Relaxed structures from a DFT study of these cases:
- MoCl5 adsorbed on a full inhibitor layer of benzenethiol (bound by PhSH → C6H5* + S* + ½ H2; 2.0 per nm²) on bare W(110)
- the reaction [S]* + MoCl5 → Cl* + [S]MoCl4* at a full inhibitor layer of benzenethiol (bound by PhSH → C6H5* + S* + ½ H2; 2.0 per nm²) on bare W(110)
- the reaction MoCl5 → MoCl4* + Cl* at a full inhibitor layer of benzenethiol (bound by PhSH → C6H5* + S* + ½ H2; 2.0 per nm²), less one molecule per cell, on bare W(110)

They can include metastable forms and reference structures, such as a clean host or a free molecule. Learned potentials proposed many of the starting structures, and made any amorphous part.

A slab (C18Cl5H15MoS3W84, net moment 2 μB), relaxed in r2SCAN+rVV10 with the first 42 atoms held:
126
Lattice="12.9382 0 0 -5.9863 11.47 0 0 0 27.5" pbc="T T F"
W 3.862 0.273 6
W 11.586 0.819 6
W 6.373 1.365 6
W 1.159 1.912 6
W 8.883 2.458 6
W 3.669 3.004 6
W -1.545 3.55 6
W 6.179 4.096 6
W 0.965 4.643 6
W 8.69 5.189 6
W 3.476 5.735 6
W -1.738 6.281 6
W 5.986 6.827 6
W 0.772 7.374 6
W 8.497 7.92 6
W 3.283 8.466 6
W -1.931 9.012 6
W 5.793 9.558 6
W 0.579 10.104 6
W -4.635 10.651 6
W 3.09 11.197 6
W 0 0 8.235
W 7.724 0.546 8.235
W 2.51 1.092 8.235
W 10.235 1.639 8.235
W 5.021 2.185 8.235
W -0.193 2.731 8.235
W 7.531 3.277 8.235
W 2.317 3.823 8.235
W 10.042 4.37 8.235
W 4.828 4.916 8.235
W -0.386 5.462 8.235
W 7.338 6.008 8.235
W 2.124 6.554 8.235
W -3.09 7.101 8.235
W 4.635 7.647 8.235
W -0.579 8.193 8.235
W 7.145 8.739 8.235
W 1.931 9.285 8.235
W -3.283 9.832 8.235
W 4.441 10.378 8.235
W -0.772 10.924 8.235
W 8.891 2.459 10.434
W 3.693 3 10.424
W 0.563 10.099 10.445
W -4.636 10.66 10.42
W 3.86 0.278 10.477
W 11.593 0.828 10.471
W 6.385 1.346 10.483
W 1.164 1.911 10.482
W -1.544 3.551 10.499
W 6.19 4.105 10.468
W 0.97 4.643 10.474
W 8.678 5.165 10.471
W 3.475 5.746 10.48
W -1.754 6.289 10.457
W 5.988 6.822 10.491
W 0.774 7.364 10.477
W 8.491 7.919 10.482
W 3.269 8.47 10.502
W -1.936 9.003 10.452
W 5.783 9.56 10.49
W 3.077 11.199 10.484
W 7.717 0.499 12.607
W 2.536 1.088 12.592
W 2.41 3.762 12.62
W 7.167 8.839 12.625
W -3.271 9.835 12.644
W 0.001 0.018 12.668
W 10.256 1.63 12.666
W -0.123 2.822 12.741
W 7.525 3.262 12.658
W 10.007 4.358 12.663
W 4.839 4.846 12.671
W -0.47 5.52 12.671
W 2.09 6.496 12.685
W -3.14 7.047 12.693
W 4.648 7.631 12.717
W -0.61 8.222 12.665
W 1.909 9.29 12.651
W 5.018 2.132 12.754
W 7.347 6.06 12.803
W 4.412 10.411 12.79
W -0.758 10.935 12.776
C -0.859 1.652 14.321
S 1.038 4.662 14.335
C 6.669 4.749 14.339
C -2.458 8.255 14.294
S 6.374 7.603 14.438
S 2.915 7.96 14.423
C 10.681 1.707 14.798
C 6.649 2.343 14.848
C 7.401 3.56 14.794
C 5.272 4.844 14.821
C -1.076 8.123 14.807
C -3.182 9.454 14.765
C -0.071 0.532 14.858
C -2.409 10.66 14.851
C 10.015 0.461 14.956
C 5.195 2.361 14.952
C 4.552 3.644 14.989
Cl -2.233 5.031 14.984
C -0.335 9.309 14.995
C -0.957 10.608 14.961
C 4.782 10.699 15.002
C 6.218 10.792 15.098
H 3.101 0.095 15.233
H 7.137 1.443 15.223
H 0.92 0.707 15.26
H 10.318 2.586 15.308
H 8.352 3.644 15.303
H 4.9 5.751 15.282
H -0.74 7.202 15.267
H -4.119 9.357 15.298
H 9.006 0.429 15.356
H 3.543 3.681 15.392
H 0.667 9.254 15.408
H 4.705 1.564 15.494
H 4.31 9.84 15.466
H 6.745 9.96 15.547
H -0.454 11.39 15.515
Cl 8.689 6.911 16.92
Cl -0.493 5.931 17.628
Cl 9.599 3.287 17.748
Mo -2.704 5.454 17.654
Cl -2.991 5.863 19.866

A slab (C18Cl5H15MoS3W84, net moment 2.1 μB), relaxed in r2SCAN+rVV10 with the first 42 atoms held:
126
Lattice="12.9382 0 0 -5.9863 11.47 0 0 0 27.5" pbc="T T F"
W 3.862 0.273 6
W 11.586 0.819 6
W 6.373 1.365 6
W 1.159 1.912 6
W 8.883 2.458 6
W 3.669 3.004 6
W -1.545 3.55 6
W 6.179 4.096 6
W 0.965 4.643 6
W 8.69 5.189 6
W 3.476 5.735 6
W -1.738 6.281 6
W 5.986 6.827 6
W 0.772 7.374 6
W 8.497 7.92 6
W 3.283 8.466 6
W -1.931 9.012 6
W 5.793 9.558 6
W 0.579 10.104 6
W -4.635 10.651 6
W 3.09 11.197 6
W 0 0 8.235
W 7.724 0.546 8.235
W 2.51 1.092 8.235
W 10.235 1.639 8.235
W 5.021 2.185 8.235
W -0.193 2.731 8.235
W 7.531 3.277 8.235
W 2.317 3.823 8.235
W 10.042 4.37 8.235
W 4.828 4.916 8.235
W -0.386 5.462 8.235
W 7.338 6.008 8.235
W 2.124 6.554 8.235
W -3.09 7.101 8.235
W 4.635 7.647 8.235
W -0.579 8.193 8.235
W 7.145 8.739 8.235
W 1.931 9.285 8.235
W -3.283 9.832 8.235
W 4.441 10.378 8.235
W -0.772 10.924 8.235
W 8.88 2.442 10.415
W 3.694 3.002 10.423
W 0.566 10.1 10.441
W -4.637 10.662 10.421
W 3.858 0.282 10.477
W 11.593 0.825 10.47
W 6.383 1.347 10.481
W 1.164 1.914 10.483
W -1.538 3.549 10.486
W 6.188 4.107 10.466
W 0.977 4.646 10.469
W 8.679 5.176 10.477
W 3.475 5.749 10.482
W -1.754 6.297 10.474
W 5.994 6.825 10.495
W 0.772 7.363 10.482
W 8.496 7.926 10.488
W 3.271 8.469 10.505
W -1.939 8.998 10.464
W 5.783 9.561 10.492
W 3.081 11.196 10.485
W 7.721 0.503 12.606
W 2.538 1.101 12.594
W 2.392 3.775 12.619
W 9.984 4.289 12.579
W 7.177 8.843 12.621
W 1.912 9.294 12.647
W -3.265 9.834 12.649
W -0.004 0.019 12.671
W 10.254 1.633 12.668
W -0.126 2.821 12.732
W 7.519 3.262 12.658
W 4.834 4.851 12.672
W -0.466 5.527 12.683
W 2.081 6.503 12.696
W 4.657 7.629 12.721
W -0.6 8.252 12.682
W 5.017 2.145 12.756
W 7.356 6.064 12.81
W -3.131 7.036 12.8
W 4.417 10.411 12.804
W -0.755 10.953 12.766
C -0.861 1.672 14.328
C 6.676 4.755 14.338
C -2.448 8.343 14.322
S 1.048 4.674 14.364
S 6.394 7.612 14.445
S 2.924 7.978 14.426
Cl -2.227 5.401 14.603
C 10.68 1.752 14.808
C 6.644 2.349 14.84
C 7.407 3.564 14.794
C 5.281 4.862 14.822
C -1.061 8.218 14.828
C -3.181 9.538 14.771
C -2.412 10.753 14.801
C -0.082 0.543 14.86
C 5.188 2.38 14.948
C -0.957 10.706 14.945
C 9.999 0.51 14.964
C 4.553 3.667 14.987
C -0.328 9.414 14.989
C 4.754 10.74 15.017
C 6.19 10.811 15.104
H 3.096 0.195 15.168
H 7.122 1.443 15.212
H 0.911 0.706 15.261
H 10.322 2.647 15.302
H 8.354 3.649 15.311
H 4.917 5.771 15.285
H -0.696 7.31 15.291
H -4.115 9.45 15.313
H 8.987 0.486 15.358
H 3.546 3.707 15.39
H 0.675 9.37 15.402
H 5.52 0.013 15.514
H 4.693 1.595 15.502
H 4.271 9.887 15.479
H 6.708 9.967 15.54
Cl 8.647 6.819 17.052
Cl -0.762 5.979 17.822
Cl -1.981 9.528 18.108
Mo -2.493 7.343 18.284
Cl -3.029 6.991 20.431

A slab (C18Cl5H15MoS3W84, net moment 2.1 μB), relaxed in r2SCAN+rVV10 with the first 42 atoms held:
126
Lattice="12.9382 0 0 -5.9863 11.47 0 0 0 27.5" pbc="T T F"
W 3.862 0.273 6
W 11.586 0.819 6
W 6.373 1.365 6
W 1.159 1.912 6
W 8.883 2.458 6
W 3.669 3.004 6
W -1.545 3.55 6
W 6.179 4.096 6
W 0.965 4.643 6
W 8.69 5.189 6
W 3.476 5.735 6
W -1.738 6.281 6
W 5.986 6.827 6
W 0.772 7.374 6
W 8.497 7.92 6
W 3.283 8.466 6
W -1.931 9.012 6
W 5.793 9.558 6
W 0.579 10.104 6
W -4.635 10.651 6
W 3.09 11.197 6
W 0 0 8.235
W 7.724 0.546 8.235
W 2.51 1.092 8.235
W 10.235 1.639 8.235
W 5.021 2.185 8.235
W -0.193 2.731 8.235
W 7.531 3.277 8.235
W 2.317 3.823 8.235
W 10.042 4.37 8.235
W 4.828 4.916 8.235
W -0.386 5.462 8.235
W 7.338 6.008 8.235
W 2.124 6.554 8.235
W -3.09 7.101 8.235
W 4.635 7.647 8.235
W -0.579 8.193 8.235
W 7.145 8.739 8.235
W 1.931 9.285 8.235
W -3.283 9.832 8.235
W 4.441 10.378 8.235
W -0.772 10.924 8.235
W 8.88 2.442 10.416
W 3.694 3.002 10.423
W 0.566 10.1 10.441
W -4.637 10.662 10.421
W 3.858 0.282 10.477
W 11.593 0.825 10.47
W 6.382 1.347 10.481
W 1.165 1.914 10.483
W -1.538 3.549 10.486
W 6.188 4.107 10.466
W 0.976 4.646 10.47
W 8.679 5.176 10.476
W 3.475 5.749 10.482
W -1.754 6.297 10.473
W 5.993 6.825 10.494
W 0.772 7.363 10.482
W 8.496 7.926 10.488
W 3.271 8.469 10.504
W -1.939 8.998 10.465
W 5.783 9.561 10.491
W 3.081 11.196 10.485
W 7.721 0.503 12.606
W 2.538 1.101 12.593
W 2.393 3.775 12.619
W 9.984 4.289 12.579
W 7.177 8.843 12.621
W 1.912 9.294 12.647
W -0.004 0.019 12.671
W 10.254 1.633 12.668
W -0.127 2.821 12.733
W 7.519 3.262 12.658
W 4.834 4.85 12.672
W -0.467 5.527 12.683
W 2.081 6.502 12.696
W 4.656 7.629 12.72
W -0.599 8.251 12.681
W -3.264 9.833 12.652
W 5.017 2.144 12.756
W 7.356 6.064 12.809
W -3.131 7.036 12.8
W 4.417 10.412 12.803
W -0.754 10.953 12.766
C -0.861 1.672 14.328
C 6.675 4.754 14.338
C -2.446 8.342 14.322
S 1.046 4.673 14.363
S 6.392 7.612 14.443
S 2.924 7.977 14.425
Cl -2.232 5.4 14.605
C 10.68 1.751 14.808
C 6.645 2.349 14.841
C 7.406 3.564 14.794
C 5.281 4.861 14.822
C -1.058 8.215 14.826
C -3.178 9.536 14.776
C -2.408 10.749 14.812
C -0.082 0.543 14.86
C 5.189 2.379 14.948
C -0.954 10.702 14.947
C 9.999 0.509 14.964
C 4.553 3.666 14.986
C -0.324 9.41 14.986
C 4.755 10.74 15.016
C 6.191 10.811 15.104
H 3.1 0.191 15.179
H 7.123 1.443 15.213
H 0.911 0.707 15.261
H 10.321 2.646 15.302
H 8.355 3.649 15.309
H 4.916 5.77 15.285
H -0.697 7.308 15.296
H -4.115 9.448 15.312
H 8.987 0.485 15.358
H 3.546 3.706 15.389
H 0.679 9.366 15.399
H 5.527 0.01 15.512
H 4.694 1.594 15.501
H 4.272 9.886 15.477
H 6.709 9.967 15.541
Cl 8.614 6.839 17.03
Cl -0.807 5.929 17.831
Cl -1.963 9.463 18.102
Mo -2.532 7.297 18.298
Cl -3.096 6.927 20.433

A slab (C18Cl5H15MoS3W84, net moment 2.1 μB), relaxed in r2SCAN+rVV10 with the first 42 atoms held:
126
Lattice="12.9382 0 0 -5.9863 11.47 0 0 0 27.5" pbc="T T F"
W 3.862 0.273 6
W 11.586 0.819 6
W 6.373 1.365 6
W 1.159 1.912 6
W 8.883 2.458 6
W 3.669 3.004 6
W -1.545 3.55 6
W 6.179 4.096 6
W 0.965 4.643 6
W 8.69 5.189 6
W 3.476 5.735 6
W -1.738 6.281 6
W 5.986 6.827 6
W 0.772 7.374 6
W 8.497 7.92 6
W 3.283 8.466 6
W -1.931 9.012 6
W 5.793 9.558 6
W 0.579 10.104 6
W -4.635 10.651 6
W 3.09 11.197 6
W 0 0 8.235
W 7.724 0.546 8.235
W 2.51 1.092 8.235
W 10.235 1.639 8.235
W 5.021 2.185 8.235
W -0.193 2.731 8.235
W 7.531 3.277 8.235
W 2.317 3.823 8.235
W 10.042 4.37 8.235
W 4.828 4.916 8.235
W -0.386 5.462 8.235
W 7.338 6.008 8.235
W 2.124 6.554 8.235
W -3.09 7.101 8.235
W 4.635 7.647 8.235
W -0.579 8.193 8.235
W 7.145 8.739 8.235
W 1.931 9.285 8.235
W -3.283 9.832 8.235
W 4.441 10.378 8.235
W -0.772 10.924 8.235
W 8.887 2.454 10.431
W 3.688 3.001 10.429
W 0.563 10.1 10.445
W -4.635 10.66 10.424
W 3.859 0.278 10.481
W 11.593 0.826 10.474
W 6.382 1.346 10.483
W 1.163 1.91 10.485
W -1.544 3.546 10.489
W 6.189 4.103 10.469
W 0.97 4.644 10.47
W 8.678 5.166 10.472
W 3.476 5.746 10.48
W -1.754 6.294 10.45
W 5.991 6.822 10.492
W 0.778 7.369 10.471
W 8.494 7.92 10.486
W 3.271 8.471 10.5
W -1.936 9.003 10.459
W 5.784 9.56 10.492
W 3.077 11.198 10.485
W 7.715 0.498 12.608
W 2.529 1.09 12.595
W 2.406 3.767 12.627
W 10.011 4.351 12.625
W -0.451 5.516 12.633
W 7.174 8.839 12.63
W 1.909 9.29 12.648
W -0.001 0.02 12.675
W 10.248 1.631 12.671
W -0.134 2.826 12.747
W 7.518 3.257 12.661
W 4.835 4.845 12.674
W 2.101 6.501 12.68
W -3.127 7.037 12.714
W 4.653 7.631 12.715
W -0.606 8.218 12.673
W -3.269 9.832 12.654
W 5.013 2.13 12.757
W 7.347 6.057 12.802
W 4.411 10.411 12.797
W -0.757 10.937 12.777
C 12.06 1.664 14.324
S 1.01 4.672 14.33
C 6.659 4.744 14.328
C -2.434 8.261 14.296
S 6.378 7.6 14.436
S 2.923 7.973 14.42
C 10.662 1.715 14.806
C 7.39 3.556 14.793
C 5.268 4.848 14.823
C -1.055 8.132 14.825
C -3.174 9.445 14.78
C -0.082 0.553 14.867
C 6.635 2.346 14.869
C -2.414 10.655 14.877
C 10.008 0.464 14.971
C 5.183 2.368 14.958
C 4.543 3.653 14.997
Cl -2.344 5.17 14.965
C -0.327 9.324 15.017
C -0.962 10.614 14.969
C 4.783 10.709 15.013
C 6.217 10.81 15.116
H 7.122 1.448 15.249
H 3.089 0.084 15.263
H 0.901 0.747 15.28
H 10.308 2.586 15.339
H 8.33 3.647 15.32
H 4.912 5.755 15.298
H -0.714 7.218 15.295
H -4.103 9.318 15.322
H 9 0.425 15.373
H 3.538 3.693 15.408
H 0.674 9.279 15.433
H 4.686 1.573 15.496
H 4.317 9.846 15.475
H -0.458 11.406 15.507
H 6.749 9.984 15.57
Cl 8.339 6.385 16.968
Cl -0.761 3.636 17.344
Mo 10.235 5.01 17.348
Cl 8.999 3.41 18.346
Cl -1.747 6.548 18.678

A slab (C18Cl5H15MoS3W84, net moment 1.8 μB), relaxed in r2SCAN+rVV10 with the first 42 atoms held:
126
Lattice="12.9382 0 0 -5.9863 11.47 0 0 0 27.5" pbc="T T F"
W 3.862 0.273 6
W 11.586 0.819 6
W 6.373 1.365 6
W 1.159 1.912 6
W 8.883 2.458 6
W 3.669 3.004 6
W -1.545 3.55 6
W 6.179 4.096 6
W 0.965 4.643 6
W 8.69 5.189 6
W 3.476 5.735 6
W -1.738 6.281 6
W 5.986 6.827 6
W 0.772 7.374 6
W 8.497 7.92 6
W 3.283 8.466 6
W -1.931 9.012 6
W 5.793 9.558 6
W 0.579 10.104 6
W -4.635 10.651 6
W 3.09 11.197 6
W 0 0 8.235
W 7.724 0.546 8.235
W 2.51 1.092 8.235
W 10.235 1.639 8.235
W 5.021 2.185 8.235
W -0.193 2.731 8.235
W 7.531 3.277 8.235
W 2.317 3.823 8.235
W 10.042 4.37 8.235
W 4.828 4.916 8.235
W -0.386 5.462 8.235
W 7.338 6.008 8.235
W 2.124 6.554 8.235
W -3.09 7.101 8.235
W 4.635 7.647 8.235
W -0.579 8.193 8.235
W 7.145 8.739 8.235
W 1.931 9.285 8.235
W -3.283 9.832 8.235
W 4.441 10.378 8.235
W -0.772 10.924 8.235
W 8.882 2.456 10.438
W 0.557 10.1 10.432
W -4.627 10.666 10.415
W 3.865 0.267 10.462
W 11.598 0.815 10.491
W 6.372 1.354 10.478
W 1.163 1.907 10.481
W 3.676 3.008 10.459
W -1.543 3.524 10.496
W 6.184 4.109 10.462
W 0.942 4.628 10.499
W 8.693 5.169 10.488
W 3.483 5.768 10.454
W -1.742 6.27 10.497
W 6.001 6.821 10.478
W 0.776 7.363 10.47
W 8.512 7.921 10.479
W 3.276 8.477 10.486
W -1.938 8.988 10.467
W 5.783 9.55 10.463
W 3.07 11.198 10.477
W 7.686 0.486 12.597
W 2.489 1.064 12.602
W 2.389 3.877 12.568
W 10.019 4.341 12.65
W 7.193 8.832 12.594
W 1.862 9.295 12.616
W 6.887 11.448 12.632
W 10.171 1.646 12.659
W 5.046 2.128 12.736
W 7.488 3.294 12.667
W 4.819 4.872 12.684
W -0.352 5.388 12.678
W 2.13 6.552 12.676
W 4.682 7.622 12.7
W -0.616 8.221 12.661
W -3.272 9.842 12.663
W -0.761 10.956 12.748
W 7.333 6.082 12.767
W -3.119 7.035 12.784
W 4.412 10.404 12.821
W -0.214 2.649 12.965
C 6.598 4.777 14.273
C -2.444 8.354 14.286
S 1.819 2.515 14.352
S 6.411 7.646 14.441
S 3.014 8.143 14.357
C 12.409 0.927 14.746
C 5.926 11.015 14.747
C 9.614 0.394 14.809
C 10.072 1.746 14.841
C 11.475 2.069 14.758
C 6.571 2.397 14.833
C 7.342 3.604 14.775
Cl 9.941 5.459 14.845
Cl 1.032 5.647 14.794
C -1.073 8.194 14.806
C -3.17 9.516 14.821
C 5.251 4.917 14.864
C 5.119 2.455 14.966
C -0.33 9.371 15.005
C -2.409 10.699 14.984
C -0.964 10.662 14.98
C 4.521 10.75 14.965
H 8.582 0.206 15.11
C 4.538 3.752 15.136
H 7.042 1.505 15.238
H 9.381 2.474 15.22
H 6.589 10.298 15.218
H 4.924 5.848 15.309
H -0.79 7.29 15.331
H -4.141 9.411 15.288
H 3.093 0.12 15.373
H 0.34 1.037 15.383
H 8.191 3.755 15.433
H 0.669 9.308 15.426
H 4.62 1.642 15.476
H -0.44 11.46 15.489
H 3.579 3.826 15.633
H 4.234 9.924 15.601
Mo -0.953 4.105 15.707
Cl 0.613 3.018 17.053
Cl 10.283 3.429 17.217
Cl -0.799 5.954 17.255

A slab (C18Cl5H15MoS3W84, net moment 1.8 μB), relaxed in r2SCAN+rVV10 with the first 42 atoms held:
126
Lattice="12.9382 0 0 -5.9863 11.47 0 0 0 27.5" pbc="T T F"
W 3.862 0.273 6
W 11.586 0.819 6
W 6.373 1.365 6
W 1.159 1.912 6
W 8.883 2.458 6
W 3.669 3.004 6
W -1.545 3.55 6
W 6.179 4.096 6
W 0.965 4.643 6
W 8.69 5.189 6
W 3.476 5.735 6
W -1.738 6.281 6
W 5.986 6.827 6
W 0.772 7.374 6
W 8.497 7.92 6
W 3.283 8.466 6
W -1.931 9.012 6
W 5.793 9.558 6
W 0.579 10.104 6
W -4.635 10.651 6
W 3.09 11.197 6
W 0 0 8.235
W 7.724 0.546 8.235
W 2.51 1.092 8.235
W 10.235 1.639 8.235
W 5.021 2.185 8.235
W -0.193 2.731 8.235
W 7.531 3.277 8.235
W 2.317 3.823 8.235
W 10.042 4.37 8.235
W 4.828 4.916 8.235
W -0.386 5.462 8.235
W 7.338 6.008 8.235
W 2.124 6.554 8.235
W -3.09 7.101 8.235
W 4.635 7.647 8.235
W -0.579 8.193 8.235
W 7.145 8.739 8.235
W 1.931 9.285 8.235
W -3.283 9.832 8.235
W 4.441 10.378 8.235
W -0.772 10.924 8.235
W 8.883 2.456 10.438
W 0.558 10.1 10.432
W -4.627 10.666 10.414
W 3.866 0.267 10.461
W 11.597 0.815 10.491
W 6.372 1.355 10.478
W 1.163 1.907 10.48
W 3.676 3.009 10.459
W -1.544 3.524 10.497
W 6.185 4.109 10.462
W 0.942 4.627 10.498
W 8.694 5.169 10.489
W 3.483 5.768 10.453
W -1.743 6.27 10.497
W 6.001 6.82 10.478
W 0.775 7.363 10.47
W 8.512 7.921 10.479
W 3.276 8.477 10.487
W -1.938 8.987 10.467
W 5.783 9.55 10.462
W 3.069 11.198 10.477
W 7.686 0.486 12.599
W 2.492 1.064 12.6
W 2.389 3.877 12.568
W 7.192 8.831 12.593
W 1.863 9.295 12.616
W 6.887 11.446 12.63
W 10.172 1.646 12.659
W 5.047 2.129 12.737
W 7.489 3.295 12.669
W 10.019 4.342 12.652
W 4.818 4.872 12.684
W -0.351 5.388 12.674
W 2.13 6.552 12.674
W 4.681 7.623 12.7
W -0.616 8.222 12.663
W -3.273 9.843 12.662
W -0.76 10.955 12.747
W 7.334 6.082 12.767
W -3.119 7.036 12.784
W 4.413 10.403 12.819
W -0.213 2.645 12.965
S 1.818 2.511 14.35
C 6.597 4.779 14.274
C -2.447 8.359 14.286
S 6.412 7.647 14.44
S 3.011 8.137 14.357
C 12.411 0.917 14.743
C 5.922 11.007 14.742
C 9.613 0.395 14.805
C 10.078 1.745 14.843
C 11.481 2.062 14.761
C 6.563 2.401 14.84
C 7.338 3.605 14.778
Cl 1.033 5.642 14.785
C -1.075 8.198 14.807
C -3.174 9.52 14.82
C 5.249 4.922 14.865
Cl 9.951 5.465 14.851
C 5.112 2.462 14.969
C -0.334 9.376 15.008
C -2.413 10.703 14.985
C -0.969 10.665 14.981
C 4.516 10.748 14.962
H 8.58 0.211 15.105
C 4.532 3.76 15.14
H 7.033 1.508 15.245
H 9.389 2.476 15.222
H 6.582 10.286 15.212
H 4.925 5.855 15.308
H -0.792 7.293 15.333
H -4.145 9.414 15.288
H 3.088 0.124 15.374
H 0.342 1.024 15.38
H 8.19 3.754 15.432
H 0.666 9.314 15.427
H 4.61 1.648 15.475
H -0.442 11.468 15.481
H 3.573 3.84 15.638
H 4.226 9.923 15.598
Mo -0.948 4.101 15.713
Cl 0.616 2.994 17.053
Cl 10.285 3.435 17.22
Cl -0.749 5.938 17.267

A slab (C18Cl5H15MoS3W84, net moment 2.5 μB), relaxed in r2SCAN+rVV10 with the first 42 atoms held:
126
Lattice="12.9382 0 0 -5.9863 11.47 0 0 0 27.5" pbc="T T F"
W 3.862 0.273 6
W 11.586 0.819 6
W 6.373 1.365 6
W 1.159 1.912 6
W 8.883 2.458 6
W 3.669 3.004 6
W -1.545 3.55 6
W 6.179 4.096 6
W 0.965 4.643 6
W 8.69 5.189 6
W 3.476 5.735 6
W -1.738 6.281 6
W 5.986 6.827 6
W 0.772 7.374 6
W 8.497 7.92 6
W 3.283 8.466 6
W -1.931 9.012 6
W 5.793 9.558 6
W 0.579 10.104 6
W -4.635 10.651 6
W 3.09 11.197 6
W 0 0 8.235
W 7.724 0.546 8.235
W 2.51 1.092 8.235
W 10.235 1.639 8.235
W 5.021 2.185 8.235
W -0.193 2.731 8.235
W 7.531 3.277 8.235
W 2.317 3.823 8.235
W 10.042 4.37 8.235
W 4.828 4.916 8.235
W -0.386 5.462 8.235
W 7.338 6.008 8.235
W 2.124 6.554 8.235
W -3.09 7.101 8.235
W 4.635 7.647 8.235
W -0.579 8.193 8.235
W 7.145 8.739 8.235
W 1.931 9.285 8.235
W -3.283 9.832 8.235
W 4.441 10.378 8.235
W -0.772 10.924 8.235
W 8.879 2.439 10.412
W 3.692 3.002 10.423
W 0.564 10.102 10.438
W -4.638 10.664 10.42
W 3.856 0.286 10.481
W 11.592 0.823 10.468
W 6.381 1.346 10.479
W 1.163 1.913 10.481
W -1.538 3.55 10.485
W 6.19 4.105 10.464
W 0.977 4.651 10.464
W 8.685 5.175 10.476
W 3.475 5.75 10.476
W -1.75 6.295 10.486
W 5.995 6.824 10.487
W 0.772 7.361 10.486
W 8.499 7.926 10.483
W 3.271 8.466 10.507
W -1.94 9 10.466
W 5.782 9.56 10.49
W 3.079 11.193 10.484
W 7.715 0.502 12.603
W 2.527 1.113 12.603
W 2.364 3.792 12.604
W 9.989 4.282 12.581
W 7.18 8.841 12.613
W 1.899 9.297 12.648
W 12.92 0.012 12.67
W 10.246 1.625 12.66
W -0.131 2.806 12.725
W 7.524 3.26 12.651
W 4.837 4.853 12.661
W -0.441 5.498 12.706
W 2.091 6.518 12.716
W 4.675 7.614 12.718
W -0.596 8.262 12.675
W -3.27 9.843 12.651
W 5.018 2.144 12.753
W 7.367 6.06 12.799
W -3.137 7.047 12.799
W 4.409 10.399 12.818
W -0.756 10.953 12.769
C 12.058 1.659 14.312
C 6.704 4.749 14.323
C -2.478 8.363 14.316
S 1.162 4.774 14.431
S 6.416 7.604 14.441
S 2.968 8.036 14.407
Cl -2.222 5.432 14.575
C -0.119 0.514 14.84
C 10.666 1.767 14.802
C 7.423 3.56 14.797
C 5.304 4.866 14.791
C -1.092 8.225 14.811
C -3.194 9.554 14.793
C 5.211 2.385 14.939
C 6.66 2.355 14.879
C 4.574 3.669 14.93
C -2.424 10.756 14.87
C 9.966 0.543 14.975
C -0.35 9.406 15.001
C -0.972 10.7 14.96
C 4.695 10.759 15.031
C 6.128 10.803 15.1
H 3.09 0.195 15.247
H 0.855 0.687 15.279
H 7.136 1.454 15.262
H 10.342 2.667 15.309
H 8.385 3.639 15.288
H 3.573 3.684 15.338
H 4.959 5.752 15.311
H -0.757 7.33 15.318
H -4.154 9.477 15.285
H 8.958 0.54 15.378
H 0.644 9.337 15.43
H 5.523 0.015 15.501
H 4.683 1.624 15.496
H 4.2 9.928 15.52
H 6.633 9.954 15.542
Cl 2.038 2.294 16.58
Mo 1.347 4.623 16.824
Cl 0.843 6.89 17.112
Cl -0.758 3.868 17.36
Cl 3.335 4.928 17.938

A slab (C18ClH15S2W84), relaxed in r2SCAN+rVV10 with the first 42 atoms held:
120
Lattice="12.9382 0 0 -5.9863 11.47 0 0 0 27.5" pbc="T T F"
W 3.862 0.273 6
W 11.586 0.819 6
W 6.373 1.365 6
W 1.159 1.912 6
W 8.883 2.458 6
W 3.669 3.004 6
W -1.545 3.55 6
W 6.179 4.096 6
W 0.965 4.643 6
W 8.69 5.189 6
W 3.476 5.735 6
W -1.738 6.281 6
W 5.986 6.827 6
W 0.772 7.374 6
W 8.497 7.92 6
W 3.283 8.466 6
W -1.931 9.012 6
W 5.793 9.558 6
W 0.579 10.104 6
W -4.635 10.651 6
W 3.09 11.197 6
W 0 0 8.235
W 7.724 0.546 8.235
W 2.51 1.092 8.235
W 10.235 1.639 8.235
W 5.021 2.185 8.235
W -0.193 2.731 8.235
W 7.531 3.277 8.235
W 2.317 3.823 8.235
W 10.042 4.37 8.235
W 4.828 4.916 8.235
W -0.386 5.462 8.235
W 7.338 6.008 8.235
W 2.124 6.554 8.235
W -3.09 7.101 8.235
W 4.635 7.647 8.235
W -0.579 8.193 8.235
W 7.145 8.739 8.235
W 1.931 9.285 8.235
W -3.283 9.832 8.235
W 4.441 10.378 8.235
W -0.772 10.924 8.235
W 8.874 2.445 10.418
W 0.568 10.103 10.442
W -4.632 10.656 10.423
W 3.855 0.283 10.48
W 11.589 0.818 10.46
W 6.372 1.353 10.481
W 1.162 1.903 10.467
W 3.667 3.019 10.455
W -1.547 3.544 10.472
W 6.183 4.109 10.474
W 0.977 4.645 10.457
W 8.68 5.172 10.483
W 3.482 5.761 10.467
W -1.734 6.281 10.501
W 5.997 6.826 10.497
W 0.777 7.37 10.47
W 8.508 7.914 10.492
W 3.28 8.48 10.5
W -1.932 8.993 10.472
W 5.788 9.556 10.485
W 3.076 11.199 10.48
W 7.716 0.511 12.604
W 2.519 1.11 12.598
W 2.325 3.806 12.616
W 9.989 4.293 12.586
W 2.081 6.508 12.644
W 7.191 8.828 12.618
W 1.921 9.31 12.645
W 10.239 1.631 12.654
W -0.132 2.788 12.679
W 7.509 3.264 12.669
W 4.803 4.861 12.67
W -0.375 5.467 12.673
W 4.673 7.648 12.721
W -0.581 8.241 12.68
W -3.26 9.832 12.658
W 6.94 11.465 12.66
W 4.998 2.149 12.768
W 7.361 6.052 12.829
W -3.124 7.028 12.814
W 4.427 10.423 12.803
W -0.757 10.946 12.768
C -0.843 1.712 14.333
C -2.445 8.317 14.347
C 6.65 4.756 14.351
S 2.894 7.923 14.407
S 6.399 7.614 14.456
Cl -2.034 5.333 14.599
C -0.085 0.556 14.842
C 10.692 1.79 14.795
C 7.36 3.558 14.812
C 5.243 4.876 14.796
C -1.049 8.209 14.826
C -3.177 9.514 14.792
C -2.42 10.73 14.835
C 9.994 0.555 14.946
C 5.13 2.384 14.941
C 6.585 2.357 14.883
C 4.483 3.679 14.888
C -0.964 10.702 14.946
C -0.32 9.413 14.971
C 4.733 10.773 15.006
C 6.171 10.829 15.078
H 3.08 0.168 15.198
H 0.91 0.697 15.249
H 8.981 0.547 15.337
H 7.055 1.451 15.262
H 10.329 2.686 15.283
H 8.32 3.627 15.31
H 3.463 3.726 15.272
H 4.889 5.773 15.287
H -0.684 7.315 15.314
H -4.132 9.429 15.296
H 0.686 9.376 15.375
H 5.51 0.013 15.512
H 4.623 1.617 15.509
H 4.24 9.926 15.473
H 6.681 9.975 15.502
